Relaxed point defects in AgGa2AsSe2 (I-4m2)

Each is one defect in a periodic cell, named by the atoms that it adds and removes. Nearby atoms may have rearranged, and its site needn't be the most stable one. Unless it was free, the lattice is the bulk crystal's, which may come from another functional.

One As vacancy (Ag9As8Ga18Se18, charge -3), relaxed in r2SCAN+rVV10:
53
Lattice="11.8902 0 0 0 11.8902 0 5.9451 5.9451 9.1178" pbc="T T T"
Ag 3.862 3.768 0.005
Ag 11.657 3.916 0.047
Ag 3.622 11.541 0.001
Ag 11.95 11.674 0.107
Se 5.958 4.012 1.7
Se 1.935 4.181 1.664
Se 9.893 7.869 1.749
Se 5.906 7.969 1.669
Se 9.86 11.806 1.671
Se 5.834 11.923 1.702
Se 1.95 8.104 1.763
Se 9.89 3.85 1.913
Se 1.969 12.108 1.883
Ga 6.005 6 3.133
Ga 13.882 6.085 3.146
Ga 5.945 9.935 3.133
Ga 9.962 9.878 3.148
Ga 10.051 5.903 3.199
Ga 13.789 10.077 3.211
Ga 5.984 13.903 3.182
Ga 13.28 2.364 3.369
Ga 10.579 13.539 3.355
As 8.135 13.821 4.429
As 7.998 5.944 4.55
As 3.869 13.974 4.453
As 4.026 6.007 4.558
As 7.933 9.915 4.555
As 3.962 9.974 4.56
As 11.998 5.851 4.656
As 11.84 10.113 4.68
Ga 12.27 15.264 5.737
Ga 11.56 12.556 5.754
Ga 8.099 3.881 5.899
Ga 11.919 7.965 5.93
Ga 3.922 12.027 5.909
Ga 4.109 3.967 5.964
Ga 7.955 7.927 5.977
Ga 4.02 7.986 5.984
Ga 7.898 11.944 5.961
Se 13.757 11.87 7.194
Se 10.13 15.838 7.228
Se 6.127 15.82 7.349
Se 9.94 7.808 7.411
Se 5.992 7.887 7.445
Se 13.919 7.939 7.412
Se 9.826 11.842 7.44
Se 5.887 11.872 7.36
Se 14.093 15.8 7.443
Ag 9.695 13.929 9.007
Ag 13.901 9.943 9.113
Ag 13.821 13.632 9.067
Ag 17.762 13.794 9.113
Ag 13.677 17.726 9.098

One As vacancy (Ag9As8Ga18Se18, charge +1), relaxed in r2SCAN+rVV10:
53
Lattice="11.8902 0 0 0 11.8902 0 5.9451 5.9451 9.1178" pbc="T T T"
Ag 8.107 4.153 0.01
Ag 7.801 7.325 0.049
Ag 11.557 11.714 0.027
Ag 3.785 7.489 0.068
Ag 3.831 3.887 0.152
Se 1.895 11.944 1.619
Se 1.776 4.055 1.715
Se 6.044 4.061 1.664
Se 9.816 7.839 1.739
Se 5.894 7.945 1.697
Se 1.871 7.955 1.714
Se 5.948 11.943 1.672
Se 9.76 11.936 1.808
Se 9.953 3.826 2.053
Ga 2.506 2.051 2.742
Ga 6.161 2.049 3.068
Ga 6.001 9.938 3.106
Ga 9.905 9.871 3.101
Ga 13.889 9.958 3.116
Ga 9.972 5.936 3.248
Ga 6.041 6.001 3.162
Ga 13.947 6.013 3.183
Ga 10.272 13.638 3.546
As 4.001 9.955 4.485
As 11.887 10.053 4.485
As 4.128 13.96 4.495
As 4.038 6.018 4.561
As 7.99 5.986 4.639
As 11.977 6.122 4.647
As 7.941 9.925 4.554
As 8.038 13.874 4.607
Ga 11.644 12.306 5.513
Ga 3.952 11.941 5.874
Ga 4.037 4.047 5.954
Ga 7.975 3.975 5.992
Ga 4.02 8.013 5.969
Ga 7.962 7.994 6.012
Ga 11.957 8.178 6.033
Ga 7.862 11.894 5.997
Ga 11.974 4.526 6.428
Se 13.717 11.912 7.037
Se 9.943 11.78 7.263
Se 5.973 7.849 7.418
Se 9.968 7.967 7.448
Se 5.855 11.791 7.385
Se 9.98 15.634 7.441
Se 13.973 15.603 7.411
Se 5.987 15.781 7.415
Se 13.959 8.042 7.458
Ag 13.649 5.802 8.886
Ag 9.867 17.7 9.023
Ag 17.344 9.742 9.085
Ag 17.634 13.705 9.097

One As vacancy (Ag9As8Ga18Se18, charge -1), relaxed in r2SCAN+rVV10:
53
Lattice="11.8902 0 0 0 11.8902 0 5.9451 5.9451 9.1178" pbc="T T T"
Ag 3.904 3.78 0.015
Ag 11.74 11.641 0.002
Ag 7.929 7.826 0.052
Se 1.952 4.034 1.679
Se 5.939 4.01 1.731
Se 9.908 4.028 1.714
Se 5.895 7.968 1.685
Se 1.95 11.892 1.653
Se 9.837 11.938 1.719
Se 1.885 7.963 1.808
Se 9.942 7.984 1.817
Se 5.912 11.934 1.756
Ga 13.303 1.996 3.042
Ga 10.519 2.012 3.075
Ga 5.974 6.007 3.146
Ga 13.845 5.948 3.186
Ga 9.997 5.965 3.197
Ga 5.972 9.917 3.155
Ga 9.999 10.001 3.199
Ga 13.843 9.984 3.178
Ga 5.97 13.922 3.188
As 3.764 13.905 4.434
As 8.205 13.911 4.431
As 3.989 5.968 4.555
As 7.964 5.965 4.554
As 3.985 9.944 4.558
As 7.965 9.947 4.557
As 11.924 5.74 4.674
As 11.931 10.183 4.679
Ga 3.974 3.934 5.923
Ga 8.006 3.932 5.933
Ga 11.943 7.946 5.924
Ga 3.986 11.978 5.912
Ga 8.017 11.982 5.914
Ga 4.025 7.952 5.965
Ga 7.937 7.952 5.957
Ga 11.922 12.506 6.035
Ga 11.908 15.279 6.07
Se 6.002 11.921 7.296
Se 5.986 15.758 7.305
Se 5.988 7.877 7.425
Se 9.955 7.89 7.355
Se 13.92 7.919 7.383
Se 9.958 11.822 7.389
Se 13.938 11.888 7.394
Se 13.95 15.816 7.428
Se 9.91 15.821 7.457
Ag 13.804 9.84 9.115
Ag 17.74 9.91 9.059
Ag 9.656 13.722 9.108
Ag 17.716 13.751 9.114
Ag 9.876 17.801 9.116
Ag 13.687 17.768 9.09

One As vacancy (Ag9As8Ga18Se18, charge -2, atomic moments summing to 0.6 μB), relaxed in r2SCAN+rVV10:
53
Lattice="11.8902 0 0 0 11.8902 0 5.9451 5.9451 9.1178" pbc="T T T"
Ag 3.877 3.762 0.029
Ag 11.722 3.93 0.004
Ag 11.883 11.658 0.087
Se 5.945 4.003 1.719
Se 1.935 4.135 1.68
Se 5.898 7.96 1.676
Se 5.867 11.922 1.723
Se 9.841 11.852 1.679
Se 9.884 3.919 1.814
Se 9.908 7.906 1.774
Se 1.932 8.073 1.767
Se 1.966 12.062 1.813
Ga 5.995 6 3.142
Ga 5.949 9.918 3.139
Ga 10.019 5.92 3.195
Ga 13.873 6.058 3.151
Ga 9.96 9.92 3.16
Ga 13.808 10.06 3.19
Ga 10.52 13.714 3.204
Ga 5.979 13.904 3.186
Ga 13.275 2.246 3.283
As 8.16 13.843 4.444
As 3.832 13.951 4.464
As 11.971 5.813 4.647
As 7.984 5.947 4.557
As 4.012 5.99 4.555
As 7.937 9.915 4.554
As 3.966 9.962 4.555
As 11.864 10.139 4.666
Ga 12.156 15.254 5.826
Ga 8.082 3.897 5.92
Ga 11.923 7.959 5.926
Ga 7.944 11.938 5.948
Ga 3.94 11.999 5.915
Ga 11.733 12.498 5.908
Ga 4.077 3.962 5.959
Ga 7.938 7.93 5.973
Ga 4.02 7.971 5.969
Se 5.929 11.89 7.334
Se 13.829 11.865 7.296
Se 6.094 15.799 7.342
Se 10.084 15.839 7.295
Se 9.941 7.845 7.39
Se 5.98 7.878 7.437
Se 13.913 7.925 7.392
Se 9.871 11.823 7.434
Se 14.044 15.805 7.43
Ag 9.684 13.869 9.023
Ag 13.846 9.882 9.114
Ag 13.835 13.703 9.106
Ag 17.741 13.775 9.114
Ag 9.708 17.631 9.115
Ag 13.672 17.747 9.082

One As vacancy (Ag9As8Ga18Se18, charge -4, atomic moments summing to 0.6 μB), relaxed in r2SCAN+rVV10:
53
Lattice="11.8902 0 0 0 11.8902 0 5.9451 5.9451 9.1178" pbc="T T T"
Ag 3.801 3.758 0.002
Ag 11.845 7.879 -0.001
Ag 11.698 3.913 0.056
Ag 11.876 11.675 0.139
Se 5.919 3.991 1.71
Se 1.927 4.118 1.723
Se 5.907 7.962 1.668
Se 9.895 7.959 1.725
Se 5.812 11.916 1.707
Se 9.82 11.896 1.71
Se 9.853 3.961 1.848
Se 1.988 8.086 1.76
Se 1.947 12.079 1.874
Ga 5.985 5.987 3.128
Ga 13.855 6.065 3.143
Ga 5.952 9.931 3.134
Ga 9.973 9.951 3.144
Ga 10.034 5.976 3.157
Ga 13.812 10.061 3.212
Ga 6.003 13.889 3.213
Ga 10.585 13.711 3.396
Ga 13.277 14.145 3.473
As 8.142 13.845 4.443
As 7.986 5.962 4.532
As 3.904 13.936 4.473
As 11.956 5.883 4.638
As 4.006 5.984 4.554
As 7.944 9.926 4.556
As 3.982 9.963 4.579
As 11.863 10.119 4.669
Ga 12.165 15.253 5.634
Ga 11.731 12.562 5.711
Ga 8.082 3.902 5.901
Ga 11.907 7.981 5.901
Ga 4.086 3.944 5.967
Ga 7.951 7.931 5.977
Ga 4.01 7.962 5.982
Ga 3.996 12.011 5.951
Ga 7.972 11.955 5.968
Se 10.101 15.819 7.236
Se 13.871 11.834 7.261
Se 9.934 7.789 7.406
Se 5.983 7.889 7.444
Se 13.903 7.898 7.4
Se 9.918 11.801 7.4
Se 5.978 11.878 7.385
Se 14.028 15.796 7.385
Se 6.106 15.856 7.352
Ag 9.694 13.859 8.97
Ag 13.853 9.889 9.112
Ag 13.819 13.68 9.053
Ag 9.502 17.423 9.117
Ag 13.668 17.67 9.106

One interstitial As atom (Ag9As10Ga18Se18, charge +1), relaxed in r2SCAN+rVV10:
55
Lattice="11.8902 0 0 0 11.8902 0 5.9451 5.9451 9.1178" pbc="T T T"
Ag 11.754 3.801 0.009
Ag 11.741 11.728 0.018
Ag 7.811 3.68 0.069
Ag 3.816 3.76 0.059
Ag 11.736 7.74 0.071
Ag 3.786 11.919 0.068
Ag 7.771 0.144 0.156
As 5.861 9.081 0.943
Se 5.925 6.76 1.085
Se 9.866 3.997 1.748
Se 9.788 7.987 1.739
Se 5.893 3.784 1.802
Se 1.919 3.995 1.759
Se 1.946 7.974 1.757
Se 1.889 11.968 1.776
Se 9.875 11.975 1.77
Se 5.833 12.101 1.819
Ga 9.952 5.982 3.14
Ga 6.016 10.065 3.139
Ga 13.922 5.97 3.164
Ga 9.961 9.973 3.156
Ga 13.921 9.974 3.161
Ga 9.959 13.937 3.211
Ga 13.909 13.928 3.21
Ga 6.019 5.702 3.265
Ga 5.986 13.888 3.348
As 4.038 9.934 4.535
As 7.972 9.944 4.548
As 4.016 5.957 4.58
As 7.994 5.98 4.582
As 11.934 5.977 4.558
As 11.944 9.955 4.564
As 11.938 13.915 4.642
As 3.968 13.908 4.667
As 8.006 13.908 4.651
Ga 11.94 7.965 5.942
Ga 4.024 4.005 6.044
Ga 7.954 4.025 6.004
Ga 11.92 4.017 6.019
Ga 4.078 7.963 5.953
Ga 7.968 7.976 5.973
Ga 4.048 11.887 5.994
Ga 7.972 11.895 5.994
Ga 11.932 11.911 6.019
Se 13.949 7.877 7.318
Se 6.018 7.848 7.408
Se 9.968 7.902 7.362
Se 6.009 11.815 7.43
Se 9.927 11.789 7.423
Se 13.972 11.755 7.412
Se 6.001 15.768 7.446
Se 9.911 15.944 7.429
Se 13.932 16.009 7.476
Ag 13.82 13.864 8.887
Ag 9.611 13.851 8.965

One interstitial As atom (Ag9As10Ga18Se18, charge +3), loosely relaxed in r2SCAN+rVV10:
55
Lattice="11.8902 0 0 0 11.8902 0 5.9451 5.9451 9.1178" pbc="T T T"
Ag 3.711 3.809 0.016
Ag 11.724 3.847 0.017
Ag 3.719 11.84 0.016
Ag 11.815 7.829 0.077
Ag 7.687 3.548 0.223
Ag 7.835 11.607 0.301
As 8.004 8.926 0.738
Se 9.833 3.935 1.748
Se 2.032 8.025 1.676
Se 1.865 4.015 1.751
Se 5.762 4.009 1.789
Se 5.97 8.073 1.758
Se 9.978 11.936 1.792
Se 1.895 11.968 1.781
Se 5.786 12.006 1.791
Se 9.943 7.977 1.876
Ga 2.027 6.026 3.083
Ga 13.919 9.976 3.146
Ga 9.863 5.848 3.206
Ga 6.046 5.946 3.191
Ga 5.983 13.948 3.24
Ga 9.931 13.901 3.232
Ga 13.896 13.944 3.178
Ga 9.971 10.048 3.319
Ga 5.956 10.094 3.279
As 4.016 6.096 4.486
As 11.906 6.064 4.455
As 7.949 5.992 4.645
As 3.967 9.941 4.617
As 11.978 9.908 4.605
As 7.956 9.996 4.639
As 3.96 13.92 4.621
As 7.961 13.918 4.635
As 11.95 13.874 4.641
Ga 11.755 4.093 5.817
Ga 4.091 4.105 5.858
Ga 7.933 3.999 6.042
Ga 11.921 7.931 6.025
Ga 4.025 7.965 6.041
Ga 7.964 7.999 6.017
Ga 11.909 11.843 6.037
Ga 4.057 11.917 6.025
Ga 7.976 11.961 6.073
Se 13.837 16.306 7.144
Se 5.999 7.883 7.436
Se 9.946 7.892 7.412
Se 13.944 11.447 7.437
Se 5.931 15.796 7.412
Se 9.946 15.891 7.41
Se 13.915 7.763 7.467
Se 9.967 11.834 7.483
Se 5.992 11.861 7.477
Ag 13.69 13.861 7.53
Ag 9.901 13.836 9.074
Ag 17.767 17.708 9.102

One interstitial As atom (Ag9As10Ga18Se18, charge -1), loosely relaxed in r2SCAN+rVV10:
55
Lattice="11.8902 0 0 0 11.8902 0 5.9451 5.9451 9.1178" pbc="T T T"
Ag 7.484 0.174 0.016
Ag 7.682 3.838 0.101
Ag 11.726 3.784 0.052
Ag 11.724 11.718 0.076
Ag 4.152 7.682 0.339
As 6.594 9.346 1.117
Se 6.558 6.938 1.196
Se 9.705 12.051 1.61
Se 1.947 4.022 1.725
Se 2.038 7.996 1.71
Se 9.823 3.998 1.767
Se 1.886 11.96 1.767
Se 5.801 3.91 1.852
Se 10.265 7.998 1.92
Se 5.687 12.208 1.879
Ga 8.755 9.872 2.322
Ga 13.911 6.007 3.141
Ga 6.077 5.864 3.247
Ga 9.977 5.939 3.21
Ga 13.681 9.962 3.227
Ga 5.795 10.136 3.217
Ga 9.981 13.895 3.193
Ga 13.95 13.944 3.173
Ga 6.023 13.996 3.354
As 11.608 9.988 4.442
As 4.043 6.052 4.527
As 11.972 5.98 4.617
As 3.849 9.937 4.554
As 7.841 9.992 4.584
As 11.989 13.902 4.603
As 8.033 5.964 4.664
As 4.007 13.947 4.664
As 8.047 13.941 4.661
Ga 11.908 8.089 5.886
Ga 12.005 11.826 5.941
Ga 12.037 3.995 6.034
Ga 4.081 4.096 5.959
Ga 4.007 7.993 5.993
Ga 7.972 8.01 5.983
Ga 4.029 11.896 5.969
Ga 8.076 11.926 6.008
Ga 8.145 4.01 6.098
Se 5.989 7.855 7.407
Se 9.956 7.884 7.394
Se 13.874 7.996 7.351
Se 6.039 11.753 7.364
Se 13.989 11.807 7.391
Se 10.03 11.931 7.434
Se 6.071 15.847 7.397
Se 14.07 16.017 7.421
Se 10.1 15.737 7.536
Ag 14.869 13.814 8.777
Ag 9.745 9.852 9.046
Ag 5.944 13.728 8.996
Ag 9.66 17.729 9.09

One interstitial As atom (Ag9As10Ga18Se18, charge -3), loosely relaxed in r2SCAN+rVV10:
55
Lattice="11.8902 0 0 0 11.8902 0 5.9451 5.9451 9.1178" pbc="T T T"
Ag 11.416 11.761 0.026
Ag 3.878 3.864 0.09
Ag 7.952 3.915 0.094
Ag 3.542 11.776 0.08
Ag 11.664 7.656 0.283
As 9.642 9.16 1.075
Se 9.24 6.802 1.276
Se 5.724 12.286 1.499
Se 1.898 4.019 1.741
Se 5.969 4.108 1.745
Se 1.897 7.972 1.738
Se 1.679 11.937 1.808
Se 9.971 3.831 1.883
Se 5.652 8.072 1.959
Ga 7.223 10.141 1.979
Se 9.722 12.113 1.95
Ga 5.919 2.106 3.118
Ga 2.108 5.997 3.162
Ga 6.091 6.035 3.159
Ga 2.136 9.961 3.238
Ga 13.845 13.932 3.185
Ga 9.944 5.816 3.296
Ga 9.921 9.99 3.296
Ga 9.881 13.938 3.407
As 4.31 9.999 4.314
As 7.792 9.913 4.516
As 4.068 5.987 4.594
As 11.98 6.051 4.574
As 11.973 9.938 4.577
As 3.945 13.93 4.58
As 7.987 6.002 4.706
As 7.834 13.925 4.666
As 11.909 13.941 4.693
Ga 4.113 8.108 5.829
Ga 3.958 11.824 5.886
Ga 3.957 4.013 6.013
Ga 11.889 4.096 6.002
Ga 11.984 8.018 6.043
Ga 7.88 11.841 5.952
Ga 11.919 11.892 6.003
Ga 7.862 4.021 6.069
Ga 8.063 8.07 6.065
Se 14.048 8.073 7.32
Se 5.982 7.825 7.398
Se 9.899 11.806 7.37
Se 5.916 11.887 7.409
Se 13.879 11.915 7.396
Se 9.903 15.84 7.446
Se 13.824 15.958 7.439
Se 10.065 7.867 7.513
Se 5.911 15.763 7.481
Ag 12.85 13.859 8.84
Ag 13.758 6.156 9.067
Ag 17.663 9.786 9.052
Ag 9.848 13.705 9.109

One interstitial As atom (Ag9As10Ga18Se18, charge +2, atomic moments summing to 0.7 μB), loosely relaxed in r2SCAN+rVV10:
55
Lattice="11.8902 0 0 0 11.8902 0 5.9451 5.9451 9.1178" pbc="T T T"
Ag 11.795 7.831 0.075
Ag 7.721 3.481 0.246
Ag 7.802 11.592 0.313
As 8.005 8.881 0.823
Se 1.875 4.029 1.744
Se 9.852 3.971 1.743
Se 2.011 8.033 1.694
Se 5.774 4.016 1.775
Se 5.943 8.051 1.802
Se 1.898 11.969 1.764
Se 5.762 12 1.79
Se 9.953 11.953 1.773
Se 9.975 7.984 1.927
Ga 2.029 6.027 3.099
Ga 6.04 5.936 3.198
Ga 9.888 5.861 3.228
Ga 13.909 9.992 3.161
Ga 9.94 13.914 3.201
Ga 13.892 13.948 3.166
Ga 5.957 13.952 3.223
Ga 5.945 10.087 3.269
Ga 9.97 10.074 3.309
As 4.019 6.089 4.502
As 11.919 6.066 4.489
As 7.955 5.996 4.645
As 11.965 9.945 4.614
As 3.972 9.959 4.613
As 7.95 10.006 4.629
As 3.957 13.926 4.613
As 7.957 13.929 4.595
As 11.931 13.896 4.602
Ga 11.805 4.076 5.833
Ga 4.071 4.094 5.87
Ga 7.949 3.993 6.028
Ga 4.006 7.986 6.032
Ga 7.967 8.009 6.016
Ga 11.938 7.964 6.026
Ga 4.014 11.929 6.023
Ga 11.926 11.9 6.025
Ga 7.965 11.982 6.049
Se 13.853 16.25 7.156
Se 5.994 7.878 7.424
Se 9.952 7.89 7.41
Se 13.921 11.399 7.413
Se 9.961 11.852 7.449
Se 5.943 15.79 7.4
Se 9.96 15.859 7.397
Se 13.917 7.766 7.451
Se 5.978 11.876 7.456
Ag 13.781 13.806 7.629
Ag 9.659 9.775 9.109
Ag 17.676 9.792 9.111
Ag 9.877 13.815 9.096
Ag 9.668 17.745 9.111
Ag 17.754 17.692 9.098

One interstitial Ag atom (Ag10As9Ga18Se18, charge +1), relaxed in r2SCAN+rVV10:
55
Lattice="11.8902 0 0 0 11.8902 0 5.9451 5.9451 9.1178" pbc="T T T"
Ag 3.79 3.825 0
Ag 3.886 11.77 0.036
Ag 7.795 4.004 0.097
Ag 11.713 11.732 0.063
Ag 7.735 7.067 0.317
Ag 7.92 9.699 1.12
Se 1.92 4.043 1.735
Se 9.883 4.038 1.735
Se 1.927 8.001 1.744
Se 9.973 7.966 1.738
Se 9.774 11.929 1.711
Se 1.939 11.968 1.706
Se 5.957 11.952 1.712
Se 5.85 4.041 1.751
Se 5.764 7.971 1.765
Ga 13.932 2.05 3.135
Ga 2.043 9.998 3.132
Ga 9.942 13.925 3.13
Ga 6.024 2.058 3.151
Ga 5.962 5.983 3.212
Ga 9.958 5.974 3.205
Ga 13.906 6.012 3.156
Ga 5.981 9.99 3.214
Ga 10.002 9.993 3.194
As 4.036 13.941 4.536
As 11.934 13.929 4.515
As 3.973 6.013 4.601
As 7.967 6.015 4.577
As 11.954 6.011 4.598
As 4.004 9.979 4.58
As 7.997 9.951 4.59
As 11.972 9.982 4.566
As 7.992 13.939 4.574
Ga 4.099 11.979 5.95
Ga 11.932 11.976 5.942
Ga 4.031 4.02 5.977
Ga 7.992 4.029 5.98
Ga 11.94 3.992 5.957
Ga 4.033 7.991 5.998
Ga 7.982 7.976 6.014
Ga 11.944 8.008 5.983
Ga 8.01 11.951 5.979
Se 13.96 11.78 7.281
Se 6 7.848 7.42
Se 9.976 7.878 7.41
Se 13.925 8.044 7.421
Se 6.037 11.823 7.398
Se 9.993 11.834 7.393
Se 13.933 15.578 7.363
Se 6.01 15.838 7.392
Se 9.976 15.839 7.394
Ag 13.461 5.877 8.661
Ag 9.653 13.771 9.034
Ag 17.705 9.754 9.113
Ag 17.779 13.769 9.056

Se in place of one Ag atom (Ag8As9Ga18Se19, charge +1), loosely relaxed in r2SCAN+rVV10:
54
Lattice="11.8902 0 0 0 11.8902 0 5.9451 5.9451 9.1178" pbc="T T T"
Ag 3.875 11.777 0.021
Se 12.067 11.638 0.721
Se 5.869 4.017 1.677
Se 9.884 4.023 1.658
Se 1.866 4.051 1.685
Se 1.851 8.013 1.685
Se 5.864 7.986 1.67
Se 9.867 7.959 1.665
Se 5.983 11.947 1.687
Se 9.907 11.909 1.746
Se 2.158 11.973 1.994
Ga 5.982 2.064 3.11
Ga 5.97 6.001 3.095
Ga 9.947 5.99 3.106
Ga 13.877 6.034 3.1
Ga 5.989 9.936 3.103
Ga 9.956 2.151 3.171
Ga 9.948 9.829 3.181
Ga 13.9 2.24 3.256
Ga 13.932 9.819 3.265
As 3.975 6.01 4.475
As 7.961 5.992 4.491
As 11.914 5.998 4.538
As 7.955 9.948 4.532
As 7.956 13.913 4.537
As 4.052 9.949 4.568
As 11.917 9.946 4.59
As 4.028 13.938 4.56
As 11.907 13.941 4.599
Ga 7.931 4.035 5.933
Ga 3.994 4.06 5.907
Ga 4.056 7.952 5.929
Ga 7.947 7.954 5.93
Ga 11.895 4.051 5.995
Ga 11.924 7.944 5.987
Ga 4.022 11.94 5.969
Ga 7.979 11.925 5.951
Ga 11.936 11.934 5.992
Se 5.991 7.747 7.327
Se 13.945 7.882 7.348
Se 13.917 15.769 7.348
Se 5.933 15.918 7.326
Se 9.926 7.864 7.376
Se 6.008 11.834 7.385
Se 9.946 11.832 7.387
Se 13.933 11.815 7.378
Se 9.9 15.817 7.391
Ag 17.673 9.667 8.98
Ag 17.645 13.854 8.964
Ag 13.764 17.707 9.025
Ag 9.733 9.744 9.111
Ag 13.726 9.735 9.107
Ag 9.713 13.732 9.106
Ag 13.724 13.712 9.096

As in place of one Ag atom (Ag8As10Ga18Se18, charge +2), relaxed in r2SCAN+rVV10:
54
Lattice="11.8902 0 0 0 11.8902 0 5.9451 5.9451 9.1178" pbc="T T T"
Ag 7.723 3.821 0.005
Ag 3.898 11.765 0.014
Ag 11.762 7.772 0.061
Se 10.014 11.918 1.504
Se 1.909 3.952 1.716
Se 5.85 4.027 1.731
Se 9.83 4.033 1.677
Se 1.949 7.909 1.728
Se 9.797 7.933 1.686
Se 5.852 7.979 1.729
Se 5.963 11.976 1.726
Se 2.076 11.834 1.851
Ga 9.992 2.098 3.109
Ga 13.872 5.929 3.138
Ga 5.949 6.001 3.139
Ga 9.931 5.976 3.142
Ga 10.003 9.871 3.095
Ga 5.991 9.962 3.11
Ga 5.993 2.066 3.151
Ga 13.929 9.805 3.223
Ga 13.938 13.953 3.224
As 3.967 5.977 4.549
As 7.936 5.984 4.546
As 7.992 10.001 4.485
As 11.902 5.959 4.554
As 11.924 9.915 4.56
As 4.035 9.983 4.555
As 4.054 13.942 4.622
As 7.984 13.928 4.555
As 11.931 13.882 4.563
Ga 3.858 7.984 5.883
Ga 8.003 7.994 5.883
Ga 8.043 4.045 6.002
Ga 11.92 3.988 5.965
Ga 3.926 4.058 6.018
Ga 11.872 7.928 5.97
Ga 4.017 11.942 5.998
Ga 8.01 11.937 5.958
Ga 11.945 11.896 5.971
Se 5.886 8.022 7.258
Se 9.893 7.857 7.39
Se 13.853 7.892 7.378
Se 9.972 11.796 7.378
Se 13.924 11.796 7.379
Se 6.03 11.908 7.383
Se 13.876 15.747 7.424
Se 9.979 15.78 7.434
Se 5.973 15.957 7.612
As 6.155 6.156 9.113
Ag 9.759 9.761 9.113
Ag 17.701 9.847 9.094
Ag 13.648 13.649 9.111
Ag 9.769 13.673 9.1
Ag 13.727 17.71 9.056

As in place of one Ag atom (Ag8As10Ga18Se18, charge +1, atomic moments summing to 0.6 μB), relaxed in r2SCAN+rVV10:
54
Lattice="11.8902 0 0 0 11.8902 0 5.9451 5.9451 9.1178" pbc="T T T"
Ag 3.789 3.82 0.02
Ag 3.794 7.741 0.029
Ag 11.76 7.857 0.066
Ag 7.917 11.711 0.242
Se 10.107 11.931 1.64
Se 1.89 3.948 1.745
Se 5.863 4.011 1.714
Se 9.844 3.984 1.694
Se 5.86 7.984 1.728
Se 9.811 7.99 1.721
Se 5.807 11.95 1.68
Se 1.926 7.962 1.779
Se 2.009 11.871 1.934
Ga 13.867 5.942 3.138
Ga 5.963 5.992 3.122
Ga 9.945 5.976 3.096
Ga 5.943 9.978 3.121
Ga 9.973 9.997 3.105
Ga 5.959 13.914 3.125
Ga 9.983 13.883 3.108
Ga 13.888 9.874 3.288
Ga 13.916 13.932 3.257
As 3.976 5.968 4.529
As 7.963 5.973 4.511
As 7.967 10.016 4.481
As 7.97 13.878 4.503
As 11.896 5.97 4.552
As 11.885 9.92 4.621
As 4.007 9.964 4.615
As 4.035 13.923 4.635
As 11.917 13.905 4.612
Ga 8.039 8.006 5.818
Ga 8.063 3.978 5.893
Ga 15.722 7.944 5.907
Ga 3.922 4.04 5.992
Ga 11.938 4.013 5.991
Ga 11.886 7.926 5.992
Ga 3.994 11.936 6.04
Ga 7.986 11.936 5.972
Ga 11.933 11.913 6.01
Se 5.952 8.026 7.191
Se 13.856 7.786 7.418
Se 9.89 7.882 7.384
Se 9.94 11.815 7.413
Se 13.907 11.815 7.441
Se 6.016 11.927 7.426
Se 9.959 15.755 7.401
Se 6.046 15.893 7.406
Se 13.898 15.862 7.458
As 6.611 6.104 8.605
Ag 9.555 17.698 9.044
Ag 13.707 9.701 9.11
Ag 17.694 9.827 9.079
Ag 13.687 13.761 9.1

As in place of one Ga atom (Ag9As10Ga17Se18, charge +2), loosely relaxed in r2SCAN+rVV10:
54
Lattice="11.8902 0 0 0 11.8902 0 5.9451 5.9451 9.1178" pbc="T T T"
Ag 3.841 7.685 0.034
Ag 3.762 3.817 0.097
Ag 11.748 7.888 0.083
Ag 7.833 3.635 0.176
Se 5.857 4.025 1.733
Se 9.945 4.014 1.726
Se 5.911 7.959 1.7
Se 9.814 7.979 1.739
Se 5.887 11.947 1.706
Se 9.854 11.936 1.66
Se 1.947 11.962 1.67
Se 1.852 4.054 1.771
Se 1.934 8.013 1.759
Ga 2.119 10.033 3.119
Ga 5.993 9.958 3.097
Ga 9.886 9.996 3.109
Ga 2.081 13.903 3.104
Ga 5.965 13.914 3.136
Ga 9.886 13.885 3.088
Ga 5.977 6.007 3.164
Ga 9.938 6.002 3.166
Ga 13.915 6.033 3.198
As 11.948 9.933 4.496
As 7.955 13.935 4.537
As 11.928 13.972 4.483
As 4.009 5.996 4.582
As 7.966 5.982 4.566
As 11.924 6.02 4.587
As 4.055 9.942 4.561
As 7.947 9.942 4.551
As 4.001 13.929 4.572
Ga 4.052 11.931 5.939
Ga 7.913 11.94 5.904
As 11.927 11.942 5.922
Ga 4.01 4.013 5.988
Ga 7.983 4.008 5.974
Ga 11.932 4.034 6.02
Ga 4.048 7.967 5.985
Ga 7.984 7.963 5.972
Ga 11.946 7.984 6.04
Se 6.022 7.892 7.409
Se 9.957 7.919 7.421
Se 13.953 7.874 7.412
Se 13.92 11.659 7.375
Se 9.931 11.772 7.381
Se 6 11.966 7.42
Se 9.953 15.733 7.405
Se 13.921 15.731 7.41
Se 6.005 15.787 7.382
Ag 17.717 9.889 9.011
Ag 13.716 13.588 9.043
Ag 9.809 17.692 9.058
Ag 13.702 17.678 9.074
Ag 17.71 17.69 9.073
